Relaxed crystal structures

SbBrO2F6 (P2/c), relaxed in r2SCAN+D4:
{"group": "P2/c", "cell": {"a": 7.134, "b": 5.778, "c": 9.853, "beta": 132.66}, "sites": [["Sb", "2e", 0, 0.0189, 0.25], ["Br", "2f", 0.5, 0.6446, 0.25], ["O", "4g", 0.3564, 0.4896, 0.0701], ["F", "4g", 0.1481, 0.2401, 0.2081], ["F", "4g", 0.1424, 0.226, 0.7116], ["F", "4g", 0.2947, 0.0113, 0.5053]]}

Sb2O3 (Fd-3m), relaxed in r2SCAN+D4:
{"group": "Fd-3m", "origin": 1, "cell": {"a": 11.147}, "sites": [["Sb", "32e", 0.8848, 0.8848, 0.8848], ["O", "48f", 0.1865, 0, 0]]}

SbBr2F (Pnma), relaxed in r2SCAN+D4:
{"group": "Pnma", "cell": {"a": 7.99, "b": 13.711, "c": 4.239}, "sites": [["Sb", "4c", 0.221, 0.25, 0.1153], ["F", "4c", 0.4774, 0.25, 0.4787], ["Br", "8d", 0.1567, 0.108, 0.4931]]}

SbBr2F (Cm), relaxed in r2SCAN+D4:
{"group": "Cm", "cell": {"a": 7.338, "b": 13.814, "c": 4.25, "beta": 147.06}, "sites": [["Sb", "2a", 0, 0, 0], ["F", "2a", 0.5128, 0, 0.3903], ["Br", "4b", 0.8678, 0.1409, 0.4336]]}

SbF3 (I-43m), relaxed in r2SCAN+D4:
{"group": "I-43m", "cell": {"a": 8.668}, "sites": [["Sb", "8c", 0.2112, 0.2112, 0.2112], ["F", "24g", 0.2179, 0.2179, 0.436]]}

SbBr2F (P21), relaxed in r2SCAN+D4:
{"group": "P2_1", "cell": {"a": 8.39, "b": 4.276, "c": 6.937, "beta": 113.32}, "sites": [["Sb", "2a", 0.8512, 0, 0.1446], ["F", "2a", 0.0296, 0.2987, 0.1478], ["Br", "2a", 0.6243, 0.2992, 0.8455], ["Br", "2a", 0.7895, 0.3093, 0.4255]]}

SbBrF2 (P21), relaxed in r2SCAN+D4:
{"group": "P2_1", "cell": {"a": 6.133, "b": 4.309, "c": 6.799, "beta": 109.98}, "sites": [["Sb", "2a", 0.8164, 0, 0.1575], ["F", "2a", 0.0606, 0.2964, 0.1572], ["F", "2a", 0.6159, 0.2759, 0.9416], ["Br", "2a", 0.7144, 0.3121, 0.4358]]}

SbBrF2 (C2), relaxed in r2SCAN+D4:
{"group": "C2", "cell": {"a": 7.585, "b": 4.348, "c": 10.727, "beta": 91.69}, "sites": [["Sb", "4c", 0.234, 0, 0.1716], ["F", "4c", 0.4828, 0.8698, 0.1526], ["F", "4c", 0.3042, 0.3373, 0.062], ["Br", "4c", 0.3251, 0.3352, 0.3586]]}

SbBrF2 (I-4), relaxed in r2SCAN+D4:
{"group": "I-4", "cell": {"a": 13.674, "c": 4.409}, "sites": [["Sb", "8g", 1.0282, 0.2232, 1.0075], ["F", "8g", 0.9314, 0.1204, 0.9473], ["F", "8g", 1.0089, 0.1998, 0.4456], ["Br", "8g", 0.8894, 0.3498, 1.009]]}

SbF3 (Ama2), relaxed in PBE+D3:
{"group": "Ama2", "cell": {"a": 7.154, "b": 7.458, "c": 4.978}, "sites": [["Sb", "4b", 0.25, 0.2138, 0], ["F", "4b", 0.25, 0.4604, 0.844], ["F", "8c", 0.4353, 0.3051, 0.268]]}

SbBr2F (I-4), relaxed in PBE+D3:
{"group": "I-4", "cell": {"a": 13.444, "c": 5.824}, "sites": [["Sb", "8g", 0.1269, 0.2068, 0.0005], ["F", "8g", 0.9881, 0.1572, 1.0046], ["Br", "8g", 0.0733, 0.3857, 1.0005], ["Br", "8g", 0.1444, 0.1871, 0.45]]}

SbBrF2 (C2), relaxed in PBE+D3:
{"group": "C2", "cell": {"a": 19.755, "b": 4.344, "c": 13.25, "beta": 135.96}, "sites": [["Sb", "4c", 0.0225, 0, 0.2415], ["Sb", "4c", 0.2305, 0.9779, 0.2073], ["Br", "4c", 0.1385, -0.0098, 0.8284], ["Br", "4c", 0.1048, 0.4737, 0.5207], ["F", "4c", 0.006, 0.4627, 0.1961], ["F", "4c", 0.0547, 0.9655, 0.9673], ["F", "4c", 0.1608, 0.0063, 0.2634], ["F", "4c", 0.2138, 0.5091, 0.2102]]}

SbBrF2 (P21/c), relaxed in r2SCAN+D4:
{"group": "P2_1/c", "cell": {"a": 6.084, "b": 4.318, "c": 13.759, "beta": 110.52}, "sites": [["Sb", "4e", 0.8209, 0.9478, 0.8287], ["F", "4e", 0.0615, 0.2537, 0.8283], ["F", "4e", 0.6132, 0.2187, 0.7209], ["Br", "4e", 0.7179, 0.2527, 0.967]]}
